Relaxed structures from a DFT study of interstitial C near the interface of SiO2 on the polar faces of 4H-SiC

They can include metastable forms and reference structures, such as a clean host or a free molecule. Learned potentials proposed many of the starting structures, and made any amorphous part.

A periodic cell (C92H8O63Si120), relaxed in r2SCAN:
283
Lattice="11.0972 0 0 -0.4268 11.089 0 -0.8096 0.6209 25.9901" pbc="T T T"
C 4.07 4.6 0.634
C 8.002 1.059 0.715
C 4.962 1.647 0.665
C 6.2 6.884 0.654
C 8.322 9.054 0.685
C 2.373 10.549 0.729
C 10.899 0.113 0.761
C 1.925 2.377 0.805
C 10.061 3.058 0.804
C 7.069 3.908 0.763
C 1.036 5.287 0.838
C 9.251 6.08 0.806
C 3.17 7.462 0.783
C 0.242 8.277 0.806
C 5.325 9.794 0.785
Si 6.629 2.19 1.334
Si 3.664 2.882 1.299
Si 5.763 5.134 1.289
Si 7.904 7.334 1.316
Si 7.07 10.327 1.262
Si 1.504 0.65 1.386
Si 0.643 3.561 1.434
Si 8.777 4.329 1.378
Si 2.801 5.735 1.4
Si 4.964 8.065 1.369
Si 1.944 8.829 1.351
Si 10.029 9.501 1.37
Si 4.075 11.047 1.355
Si 9.67 1.365 1.49
Si -0.174 6.582 1.476
C 6.627 2.149 3.23
C 3.644 2.876 3.219
C 5.763 5.112 3.203
C 7.908 7.315 3.216
C 4.901 8.05 3.234
C 1.938 8.79 3.243
C 7.06 10.307 3.187
C 4.065 11.024 3.242
C 1.502 0.649 3.27
C 9.63 1.379 3.329
C 0.646 3.592 3.306
C 8.766 4.356 3.259
C 2.773 5.796 3.278
C -0.188 6.567 3.322
C 10.032 9.513 3.257
Si 6.627 8.564 3.836
Si 6.199 0.426 3.86
Si 3.215 1.159 3.881
Si 0.235 1.875 3.935
Si 8.327 2.629 3.888
Si 5.341 3.38 3.856
Si 2.362 4.083 3.905
Si 10.47 4.834 3.913
Si 7.469 5.591 3.855
Si 4.484 6.318 3.873
Si 1.522 7.061 3.901
Si 9.608 7.799 3.894
Si 3.634 9.3 3.876
Si 0.647 10.012 3.891
Si 8.754 10.743 3.897
C 6.61 8.557 5.738
C 6.19 0.411 5.757
C 3.205 1.155 5.781
C 0.22 1.881 5.809
C 8.319 2.625 5.773
C 5.336 3.374 5.759
C 2.36 4.1 5.793
C 10.463 4.84 5.79
C 7.465 5.59 5.751
C 4.481 6.333 5.764
C 1.512 7.068 5.785
C 9.602 7.801 5.778
C 3.629 9.293 5.771
C 0.641 10.018 5.786
C 8.744 10.746 5.78
Si 1.5 0.656 6.42
Si 9.596 1.386 6.395
Si 6.607 2.131 6.387
Si 3.637 2.875 6.415
Si 0.652 3.612 6.41
Si 8.746 4.353 6.385
Si 5.756 5.101 6.381
Si 2.782 5.832 6.412
Si -0.202 6.572 6.392
Si 7.883 7.319 6.372
Si 4.906 8.059 6.388
Si 1.927 8.792 6.41
Si 10.028 9.524 6.408
Si 7.034 10.271 6.399
Si 4.059 11.015 6.404
C 7.873 7.327 8.248
C 1.491 0.664 8.307
C 9.587 1.385 8.268
C 6.595 2.12 8.271
C 3.63 2.876 8.309
C 0.651 3.62 8.283
C 8.74 4.351 8.262
C 5.741 5.104 8.262
C 2.771 5.835 8.304
C -0.204 6.576 8.265
C 4.9 8.059 8.281
C 1.92 8.794 8.297
C 10.022 9.53 8.291
C 7.026 10.274 8.293
C 4.049 11.014 8.3
Si 9.17 6.108 8.843
Si 7.884 0.912 8.927
Si 1.921 2.395 8.943
Si 10.045 3.1 8.869
Si 7.003 3.851 8.856
Si 4.046 4.602 8.938
Si 1.061 5.341 8.93
Si 6.175 6.826 8.904
Si 3.199 7.562 8.934
Si 0.207 8.297 8.916
Si 8.307 9.04 8.913
Si 5.32 9.779 8.935
Si 2.343 10.519 8.931
Si -0.655 11.261 8.921
Si 4.897 1.644 8.957
C 10.051 3.091 10.728
C 6.986 3.844 10.707
C 9.163 6.115 10.69
C 7.88 0.919 10.837
C 1.911 2.406 10.845
C 4.041 4.606 10.843
C 1.053 5.34 10.836
C 6.168 6.827 10.8
C 3.194 7.565 10.837
C 0.195 8.292 10.804
C 8.298 9.041 10.807
C 5.312 9.78 10.837
C 2.33 10.522 10.817
C -0.666 11.271 10.811
C 4.885 1.646 10.884
Si 8.733 4.351 11.123
Si 1.473 0.672 11.423
Si 5.773 5.09 11.411
Si -0.258 6.558 11.414
Si 7.883 7.296 11.404
Si 1.897 8.797 11.433
Si 10.014 9.54 11.41
Si 7.022 10.276 11.45
Si 9.587 1.423 11.467
Si 6.608 2.16 11.471
Si 3.603 2.898 11.517
Si 0.604 3.618 11.471
Si 2.765 5.841 11.472
Si 4.901 8.058 11.478
Si 4.023 10.994 11.493
C 8.733 4.337 12.847
C 1.47 0.677 13.278
C 5.81 5.081 13.292
C -0.292 6.533 13.315
C 7.894 7.27 13.298
C 1.869 8.796 13.305
C 10.01 9.557 13.278
C 7.015 10.277 13.333
C 9.578 1.452 13.442
C 6.614 2.174 13.407
C 0.558 3.624 13.419
C 2.775 5.858 13.376
C 4.907 8.054 13.418
C 4.012 10.977 13.411
C 3.577 2.92 13.477
Si 7.631 5.438 13.821
Si 8.35 2.878 13.905
Si 10.19 4.792 13.872
Si 4.543 6.299 13.94
Si 1.412 7.073 13.91
Si 9.588 7.815 13.863
Si 0.609 10.045 13.899
Si 8.721 10.778 13.938
Si 6.162 0.42 13.973
Si 3.157 1.146 13.972
Si 0.217 1.875 14.002
Si 5.34 3.413 13.983
Si 6.649 8.525 13.967
Si 3.542 9.216 14.047
Si 2.236 4.194 14.055
C 8.716 4.408 15.171
H 1.243 7.153 15.354
O 9.519 7.951 15.494
O 0.654 10.219 15.545
O 6.045 0.391 15.586
O 2.946 1.029 15.602
O 5.489 3.631 15.615
O 4.764 6.172 15.572
O 6.959 8.566 15.599
O 8.716 10.524 15.57
O 0.413 1.669 15.664
O 1.959 4.48 15.667
O 3.287 8.943 15.662
Si 8.456 9.012 16.126
Si 1.516 0.557 16.225
H 8.698 4.45 16.257
Si 5.147 4.919 16.538
Si 6.18 0.747 17.14
H 10.363 1.742 17.114
Si 2.35 5.133 17.108
O 2.38 6.748 17.105
Si 2.997 8.253 17.119
O 7.415 1.777 17.288
O 3.834 4.575 17.416
O 4.845 1.496 17.682
O 6.226 5.29 17.675
O 8.679 8.961 17.693
O 1.631 0.443 17.823
O 4.441 8.2 17.819
O 5.995 10.42 17.906
O 9.964 1.531 17.97
O 1.989 9.108 18.056
O 1.446 4.575 18.327
Si 8.551 2.17 18.368
O 8.668 3.793 18.485
O 8.875 6.487 18.701
Si 5.488 9.074 18.662
Si 8.279 7.981 18.905
Si 1.404 10.342 18.93
O 6.671 8.03 19.003
Si 4.485 2.221 19.088
O 2.908 2.546 19.197
Si 5.811 5.048 19.266
O 5.389 3.499 19.41
Si 8.633 5.076 19.477
Si 1.82 3.65 19.623
O -0.054 10.075 19.565
H 4.772 5.955 19.739
O 8.067 1.509 19.765
O 4.795 9.546 20.035
O 7.163 5.215 20.143
O 4.912 1.154 20.21
O 0.441 2.981 20.156
O 8.874 8.654 20.222
O 2.431 10.653 20.174
O 9.725 4.86 20.639
Si 9.949 9.744 20.708
Si 3.993 10.789 20.667
O 2.441 4.514 20.872
Si 8.572 1.213 21.264
Si -0.581 3.594 21.274
O 9.145 11.026 21.267
O 0.922 6.521 21.428
O 9.447 2.492 21.74
O -0.383 8.993 21.897
Si 1.605 5.187 22.096
O 7.264 1.016 22.208
O 4.45 10.792 22.223
Si 0.318 7.657 22.409
O 0.369 4.169 22.468
O 1.69 8.255 23.013
Si 5.56 11.613 23.099
O -0.801 6.879 23.307
O 2.405 5.57 23.441
O 5.178 1.685 23.871
O 4.378 8.602 23.912
Si 2.773 8.796 24.031
O 9.035 4.523 24.135
O 2.559 10.378 24.169
O 9.881 2.078 24.334
O 3.996 3.901 24.341
O 4.945 6.141 24.29
O 6.866 8.253 24.301
O 8.739 10.456 24.306
O 6.172 10.696 24.284
O 0.055 11.21 24.331
O 2.559 1.753 24.425
Si 9.819 5.931 24.514
Si 3.485 5.429 24.694
Si 5.41 7.621 24.732
Si 4.03 2.379 24.769
Si 7.363 9.738 24.812
Si 1.556 11.402 24.875
Si 9.699 11.656 24.883
Si 8.902 3.163 25.052
O 7.537 2.165 25.308
O 0.12 5.748 25.373
O 8.736 6.795 25.367
C 2.608 7.729 25.448
H 1.048 3.032 25.701
H 6.264 4.524 25.656
H -0.593 8.84 25.7
H 4.488 10.424 25.684

A periodic cell (C92H8O63Si120, charge +1, net moment 1 μB), relaxed in r2SCAN:
283
Lattice="11.0972 0 0 -0.4268 11.089 0 -0.8096 0.6209 25.9901" pbc="T T T"
C 4.047 4.66 0.517
C 3.151 7.663 0.6
C 4.902 1.693 0.745
C 0.951 5.324 0.713
C 6.133 6.908 0.686
C 8.267 9.056 0.685
C 5.356 9.878 0.718
C 2.294 10.574 0.728
C 10.832 0.141 0.752
C 7.941 1.08 0.753
C 1.874 2.409 0.754
C 9.993 3.079 0.777
C 7.016 3.921 0.789
C 9.164 6.096 0.799
C 0.169 8.311 0.788
Si 2.737 5.871 1.157
Si 3.604 2.945 1.257
Si 5.717 5.158 1.302
Si 7.838 7.348 1.346
Si 4.839 8.11 1.313
Si 1.874 8.841 1.335
Si 7.095 10.371 1.309
Si 4.355 0.054 1.413
Si 1.437 0.691 1.365
Si 6.574 2.213 1.391
Si 0.59 3.603 1.377
Si 8.721 4.347 1.391
Si -0.243 6.607 1.426
Si 9.981 9.526 1.371
Si 9.624 1.401 1.5
C 2.739 5.871 3.114
C 1.462 0.689 3.248
C 3.604 2.927 3.182
C 5.719 5.139 3.197
C 7.865 7.344 3.225
C 4.87 8.109 3.192
C 1.895 8.827 3.221
C 7.034 10.337 3.204
C 9.596 1.413 3.331
C 6.591 2.18 3.263
C 0.608 3.633 3.256
C 8.727 4.381 3.262
C -0.233 6.594 3.279
C 9.992 9.544 3.25
C 4.029 11.044 3.258
Si 2.327 4.153 3.828
Si 4.438 6.366 3.817
Si 1.484 7.093 3.847
Si 6.586 8.591 3.838
Si 6.171 0.457 3.876
Si 3.168 1.209 3.869
Si 0.205 1.92 3.921
Si 8.296 2.66 3.904
Si 5.298 3.414 3.857
Si 10.436 4.867 3.892
Si 7.43 5.617 3.857
Si 9.574 7.826 3.886
Si 3.592 9.319 3.873
Si 0.611 10.048 3.878
Si 8.73 10.777 3.909
C 2.335 4.147 5.737
C 7.436 5.615 5.746
C 4.447 6.366 5.722
C 1.485 7.092 5.742
C 6.582 8.583 5.733
C 6.164 0.434 5.759
C 3.179 1.189 5.763
C 0.198 1.916 5.794
C 8.295 2.651 5.779
C 5.306 3.402 5.752
C 10.437 4.868 5.769
C 9.578 7.826 5.767
C 3.6 9.319 5.76
C 0.616 10.047 5.771
C 8.721 10.774 5.783
Si 1.475 0.685 6.409
Si 9.576 1.415 6.396
Si 6.582 2.158 6.387
Si 3.606 2.913 6.394
Si 0.633 3.648 6.387
Si 8.723 4.381 6.381
Si 5.724 5.132 6.366
Si 2.755 5.864 6.385
Si -0.223 6.596 6.375
Si 7.859 7.345 6.368
Si 4.879 8.084 6.377
Si 1.9 8.814 6.394
Si 10.006 9.548 6.405
Si 7.011 10.294 6.403
Si 4.032 11.041 6.398
C 5.723 5.128 8.248
C -0.217 6.597 8.25
C 7.859 7.348 8.242
C 1.475 0.684 8.295
C 9.574 1.406 8.265
C 6.578 2.142 8.266
C 3.609 2.9 8.29
C 0.64 3.643 8.263
C 8.727 4.374 8.255
C 2.756 5.858 8.281
C 4.884 8.078 8.27
C 1.903 8.811 8.282
C 10.008 9.55 8.286
C 7.012 10.294 8.291
C 4.031 11.034 8.291
Si 6.989 3.873 8.848
Si 9.159 6.129 8.837
Si 7.871 0.931 8.925
Si 4.879 1.666 8.946
Si 1.906 2.415 8.931
Si 10.035 3.121 8.86
Si 4.03 4.624 8.925
Si 1.05 5.362 8.917
Si 6.162 6.845 8.898
Si 3.185 7.58 8.924
Si 0.194 8.314 8.91
Si 8.294 9.059 8.912
Si 5.306 9.797 8.93
Si 2.328 10.536 8.922
Si -0.667 11.28 8.917
C 10.048 3.105 10.72
C 6.982 3.858 10.699
C 9.16 6.129 10.686
C 7.876 0.931 10.835
C 1.905 2.419 10.836
C 4.036 4.619 10.832
C 1.05 5.354 10.827
C 6.165 6.838 10.795
C 3.191 7.577 10.83
C 0.191 8.305 10.8
C 8.294 9.054 10.806
C 5.309 9.791 10.834
C 2.325 10.532 10.809
C -0.67 11.283 10.808
C 4.878 1.659 10.874
Si 8.729 4.364 11.117
Si 1.471 0.684 11.417
Si 5.769 5.101 11.405
Si -0.259 6.571 11.41
Si 7.88 7.308 11.403
Si 1.895 8.807 11.429
Si 10.011 9.552 11.409
Si 9.585 1.434 11.464
Si 6.604 2.171 11.463
Si 3.599 2.909 11.507
Si 0.602 3.632 11.464
Si 2.763 5.853 11.468
Si 4.901 8.066 11.475
Si 7.019 10.287 11.453
Si 4.02 11.005 11.485
C 8.737 4.343 12.842
C 1.478 0.681 13.274
C 5.815 5.082 13.288
C -0.285 6.539 13.313
C 7.901 7.275 13.301
C 1.878 8.799 13.305
C 10.015 9.563 13.28
C 7.021 10.282 13.344
C 9.583 1.456 13.445
C 6.619 2.175 13.4
C 0.564 3.633 13.416
C 2.783 5.862 13.377
C 4.92 8.054 13.42
C 4.018 10.981 13.407
C 3.583 2.923 13.469
Si 7.636 5.443 13.817
Si 8.355 2.883 13.9
Si 10.195 4.798 13.867
Si 4.554 6.298 13.945
Si 1.419 7.076 13.913
Si 9.596 7.819 13.865
Si 0.617 10.048 13.892
Si 8.729 10.781 13.949
Si 6.165 0.424 13.975
Si 3.166 1.15 13.969
Si 0.227 1.881 13.992
Si 5.347 3.411 13.975
Si 6.662 8.528 13.98
Si 3.559 9.214 14.037
Si 2.248 4.194 14.051
C 8.72 4.412 15.167
H 1.259 7.152 15.361
O 9.541 7.949 15.498
O 0.673 10.215 15.541
O 6.029 0.399 15.595
O 2.969 1.028 15.606
O 5.509 3.607 15.611
O 4.79 6.151 15.581
O 6.985 8.563 15.618
O 8.731 10.52 15.586
O 0.444 1.673 15.654
O 2.001 4.457 15.673
O 3.343 8.918 15.658
Si 8.486 9.006 16.149
Si 1.535 0.551 16.215
H 8.702 4.456 16.253
Si 5.185 4.893 16.54
H 10.431 1.778 17.001
Si 6.23 0.712 17.147
Si 2.404 5.094 17.113
O 2.452 6.711 17.114
Si 3.081 8.207 17.101
O 7.446 1.764 17.279
O 3.885 4.532 17.435
O 6.273 5.247 17.68
O 8.747 8.94 17.723
O 4.902 1.386 17.81
O 4.525 8.167 17.824
O 1.215 11.495 17.82
O 10.043 1.541 17.857
O 6.098 10.375 17.883
O 2.073 9.07 18.032
Si 8.633 2.127 18.314
O 1.505 4.532 18.339
O 8.717 3.741 18.51
Si 5.597 9.033 18.638
O 8.953 6.442 18.688
Si 8.394 7.943 18.94
Si 1.433 10.278 18.879
O 6.779 8.025 19.064
Si 4.564 2.183 19.179
O 2.997 2.537 19.287
Si 5.889 5 19.275
O 5.506 3.437 19.455
Si 8.708 5.04 19.478
O 0.038 9.943 19.594
O 8.227 1.359 19.686
Si 1.88 3.64 19.652
H 4.833 5.884 19.758
O 4.892 9.54 20.017
O 7.241 5.197 20.147
O 2.46 10.607 20.136
O 0.52 2.93 20.182
O 9.045 8.52 20.293
O 4.941 1.122 20.367
O 9.813 4.823 20.633
Si 3.994 10.721 20.579
Si -0.983 9.611 20.799
O 2.441 4.559 20.89
Si 8.731 1.091 21.181
Si -0.52 3.546 21.276
O 9.315 10.927 21.296
O 9.504 2.418 21.692
O 1.092 6.599 21.788
O 7.36 0.788 22.038
O -0.161 8.955 22.033
Si 1.668 5.133 22.2
O 4.4 10.596 22.259
O 0.397 4.132 22.497
Si 0.213 7.561 22.743
H 3.725 10.318 22.93
Si 5.706 11.604 23.015
O 9.951 6.774 23.177
O 5.248 1.71 23.512
O 2.563 5.323 23.53
O 8.781 4.481 24.098
O 1.145 7.831 24.051
O 3.929 8.244 24.236
O 2.289 10.086 24.173
O 6.152 10.691 24.239
O 2.678 1.59 24.322
O 9.706 2.054 24.303
O 5.044 6.003 24.311
O 6.641 8.285 24.268
O 8.692 10.408 24.32
O -0.007 11.304 24.322
O 4.257 3.603 24.441
Si 9.557 5.888 24.465
Si 3.719 5.068 24.645
Si 2.41 8.551 24.74
Si 4.214 2.001 24.803
Si 5.292 7.524 24.808
Si 7.303 9.697 24.822
Si 1.514 11.352 24.857
Si 9.62 11.663 24.878
Si 8.757 3.149 25.047
O 7.394 2.166 25.335
O -0.128 5.67 25.279
O 8.528 6.799 25.339
H 1.007 3.048 25.646
C 4.209 11.274 25.646
H 6.231 4.502 25.686
H -0.662 8.885 25.683

A periodic cell (C92H8O63Si120, charge +1, net moment 1 μB), relaxed in r2SCAN:
283
Lattice="11.0972 0 0 -0.4268 11.089 0 -0.8096 0.6209 25.9901" pbc="T T T"
C 4.05 4.649 0.487
C 4.937 1.641 0.6
C 3.156 7.628 0.616
C 1.882 2.387 0.729
C 0.945 5.308 0.706
C 6.153 6.867 0.666
C 8.276 9.03 0.724
C 5.395 9.844 0.662
C 2.324 10.551 0.713
C 10.838 0.124 0.755
C 7.963 1.048 0.756
C 10 3.063 0.787
C 7.026 3.896 0.76
C 9.164 6.084 0.799
C 0.176 8.298 0.787
Si 3.622 2.907 1.208
Si 2.736 5.851 1.163
Si 6.591 2.184 1.341
Si 5.727 5.132 1.279
Si 4.878 8.084 1.293
Si 1.888 8.821 1.335
Si 7.076 10.347 1.34
Si 4.042 11.057 1.313
Si 1.464 0.666 1.355
Si 0.599 3.584 1.371
Si 8.727 4.33 1.385
Si -0.238 6.593 1.424
Si 7.84 7.317 1.363
Si 9.995 9.51 1.382
Si 9.635 1.383 1.507
C 3.62 2.901 3.136
C 2.741 5.846 3.109
C 1.47 0.67 3.235
C 6.589 2.157 3.223
C 0.617 3.612 3.246
C 5.724 5.12 3.176
C 7.866 7.325 3.232
C 4.878 8.09 3.178
C 1.901 8.81 3.216
C 7.036 10.316 3.212
C 4.043 11.031 3.195
C 9.602 1.394 3.332
C 8.73 4.365 3.253
C -0.23 6.578 3.274
C 9.999 9.527 3.253
Si 3.187 1.18 3.833
Si 5.305 3.394 3.833
Si 2.338 4.127 3.811
Si 4.442 6.349 3.804
Si 1.49 7.075 3.843
Si 6.586 8.572 3.841
Si 3.603 9.312 3.848
Si 6.166 0.439 3.859
Si 0.215 1.901 3.915
Si 8.295 2.64 3.889
Si 10.443 4.848 3.885
Si 7.432 5.597 3.854
Si 9.578 7.808 3.888
Si 0.62 10.032 3.875
Si 8.735 10.759 3.911
C 6.167 0.422 5.744
C 3.187 1.174 5.738
C 5.311 3.386 5.731
C 2.343 4.128 5.72
C 7.44 5.599 5.74
C 4.452 6.351 5.709
C 1.491 7.077 5.735
C 6.586 8.568 5.731
C 3.607 9.309 5.741
C 0.204 1.9 5.785
C 8.295 2.636 5.764
C 10.442 4.852 5.761
C 9.582 7.811 5.764
C 0.621 10.034 5.765
C 8.725 10.759 5.78
Si 1.484 0.672 6.399
Si 9.58 1.401 6.389
Si 6.584 2.144 6.377
Si 3.613 2.895 6.379
Si 0.641 3.632 6.379
Si 8.727 4.365 6.373
Si 5.727 5.116 6.357
Si 2.761 5.848 6.375
Si -0.217 6.581 6.371
Si 7.863 7.33 6.365
Si 4.881 8.071 6.369
Si 1.907 8.801 6.385
Si 10.012 9.535 6.402
Si 7.013 10.282 6.397
Si 4.035 11.029 6.386
C 8.732 4.362 8.247
C 5.726 5.116 8.238
C -0.212 6.586 8.245
C 7.862 7.337 8.237
C 1.482 0.674 8.287
C 9.579 1.397 8.257
C 6.581 2.131 8.256
C 3.614 2.888 8.277
C 0.645 3.632 8.255
C 2.76 5.846 8.272
C 4.886 8.068 8.261
C 1.908 8.801 8.274
C 10.013 9.539 8.282
C 7.014 10.284 8.284
C 4.035 11.024 8.281
Si 6.993 3.863 8.84
Si 9.163 6.118 8.832
Si 7.875 0.923 8.919
Si 4.883 1.655 8.94
Si 1.911 2.405 8.926
Si 10.041 3.112 8.855
Si 4.034 4.612 8.917
Si 1.054 5.35 8.913
Si 6.164 6.835 8.891
Si 3.189 7.569 8.918
Si 0.2 8.305 8.906
Si 8.297 9.051 8.908
Si 5.309 9.788 8.924
Si 2.332 10.526 8.918
Si -0.662 11.271 8.912
C 10.053 3.099 10.715
C 6.986 3.852 10.691
C 9.164 6.123 10.68
C 7.88 0.926 10.829
C 1.909 2.412 10.832
C 4.039 4.612 10.825
C 1.053 5.346 10.822
C 6.167 6.833 10.788
C 3.194 7.57 10.824
C 0.196 8.299 10.795
C 8.297 9.049 10.802
C 5.311 9.786 10.828
C 2.328 10.527 10.807
C -0.666 11.278 10.803
C 4.881 1.653 10.868
Si 8.733 4.358 11.113
Si 1.474 0.678 11.42
Si 5.772 5.095 11.398
Si -0.255 6.564 11.407
Si 7.883 7.302 11.398
Si 1.899 8.802 11.429
Si 10.016 9.546 11.407
Si 9.589 1.429 11.462
Si 6.607 2.166 11.459
Si 3.603 2.903 11.505
Si 0.606 3.624 11.465
Si 2.766 5.846 11.462
Si 4.903 8.062 11.471
Si 7.021 10.283 11.45
Si 4.023 11 11.487
C 8.74 4.34 12.837
C 1.479 0.679 13.278
C 5.817 5.081 13.28
C -0.282 6.535 13.309
C 7.903 7.273 13.295
C 1.882 8.797 13.306
C 10.019 9.561 13.277
C 7.022 10.281 13.34
C 9.586 1.454 13.442
C 6.621 2.176 13.393
C 0.567 3.627 13.421
C 2.785 5.859 13.369
C 4.922 8.054 13.415
C 4.022 10.981 13.411
C 3.586 2.921 13.468
Si 7.638 5.44 13.812
Si 8.357 2.88 13.895
Si 10.197 4.794 13.866
Si 4.556 6.298 13.936
Si 1.423 7.073 13.91
Si 9.599 7.816 13.861
Si 0.622 10.046 13.901
Si 8.732 10.779 13.944
Si 6.17 0.428 13.978
Si 3.166 1.149 13.974
Si 0.227 1.875 14.01
Si 5.35 3.412 13.973
Si 6.664 8.527 13.977
Si 3.561 9.215 14.045
Si 2.251 4.195 14.051
C 8.72 4.408 15.163
H 1.265 7.145 15.358
O 9.541 7.949 15.493
O 0.681 10.212 15.549
O 6.052 0.433 15.599
O 2.963 1.034 15.609
O 5.513 3.617 15.608
O 4.793 6.159 15.569
O 6.99 8.566 15.612
O 8.736 10.523 15.579
O 0.427 1.656 15.675
O 2.007 4.474 15.672
O 3.346 8.933 15.668
Si 8.489 9.01 16.144
Si 1.538 0.547 16.235
H 8.701 4.449 16.249
Si 5.192 4.908 16.533
H 10.39 1.702 17.144
Si 2.41 5.122 17.109
O 2.452 6.739 17.115
Si 3.092 8.233 17.124
Si 6.217 0.727 17.162
O 7.433 1.774 17.344
O 3.891 4.558 17.43
O 6.285 5.275 17.664
O 8.76 8.955 17.714
O 4.88 1.41 17.798
O 4.543 8.17 17.827
O 1.231 11.504 17.841
O 6.09 10.387 17.881
O 9.996 1.484 18.001
O 2.105 9.1 18.075
O 1.509 4.559 18.333
Si 8.591 2.135 18.408
O 8.728 3.754 18.537
O 8.967 6.466 18.701
Si 5.596 9.051 18.659
Si 8.406 7.972 18.941
Si 1.499 10.321 18.942
O 6.794 8.049 19.067
Si 4.574 2.207 19.178
O 3.013 2.59 19.322
Si 5.895 5.033 19.258
O 5.516 3.47 19.424
Si 8.711 5.066 19.489
Si 1.894 3.695 19.661
H 4.838 5.918 19.738
O 0.101 9.998 19.675
O 8.131 1.445 19.814
O 4.903 9.556 20.027
O 7.238 5.229 20.144
O 0.542 2.983 20.208
O 2.537 10.666 20.172
O 9.071 8.569 20.278
O 4.995 1.172 20.358
O 9.808 4.855 20.653
Si 4.079 10.76 20.681
Si -0.984 9.67 20.819
O 2.433 4.663 20.879
Si 8.716 1.151 21.278
Si -0.501 3.596 21.297
O 9.284 10.973 21.308
O 9.543 2.462 21.742
O 0.993 6.691 21.729
O -0.249 9.018 22.112
Si 1.638 5.261 22.162
O 7.43 0.861 22.286
O 4.544 10.679 22.267
O 0.417 4.213 22.507
Si 0.122 7.593 22.747
Si 6.032 0.566 23.001
O 9.87 6.773 23.162
O 2.519 5.583 23.483
O 5.272 1.771 23.693
O 8.725 4.49 24.12
O 1.022 7.771 24.092
O 3.946 3.702 24.195
O 3.824 8.095 24.242
O 6.542 8.393 24.23
O 2.148 9.98 24.229
O 2.69 1.449 24.288
O 9.747 2.098 24.319
O 5.079 5.976 24.292
O 8.539 10.513 24.304
O -0.079 11.274 24.316
Si 9.506 5.9 24.462
H 3.935 10.433 24.474
O 5.966 10.798 24.517
Si 3.642 5.202 24.586
Si 4.066 2.208 24.702
Si 5.258 7.512 24.793
Si 2.32 8.46 24.75
Si 10 0.603 24.887
Si 7.278 9.695 24.904
Si 1.437 11.272 24.856
Si 8.761 3.155 25.06
C 4.696 10.591 25.209
O 7.442 2.117 25.34
O -0.186 5.659 25.281
O 8.473 6.827 25.331
H 0.984 3.024 25.623
H 6.248 4.508 25.656
H -0.656 8.875 25.681
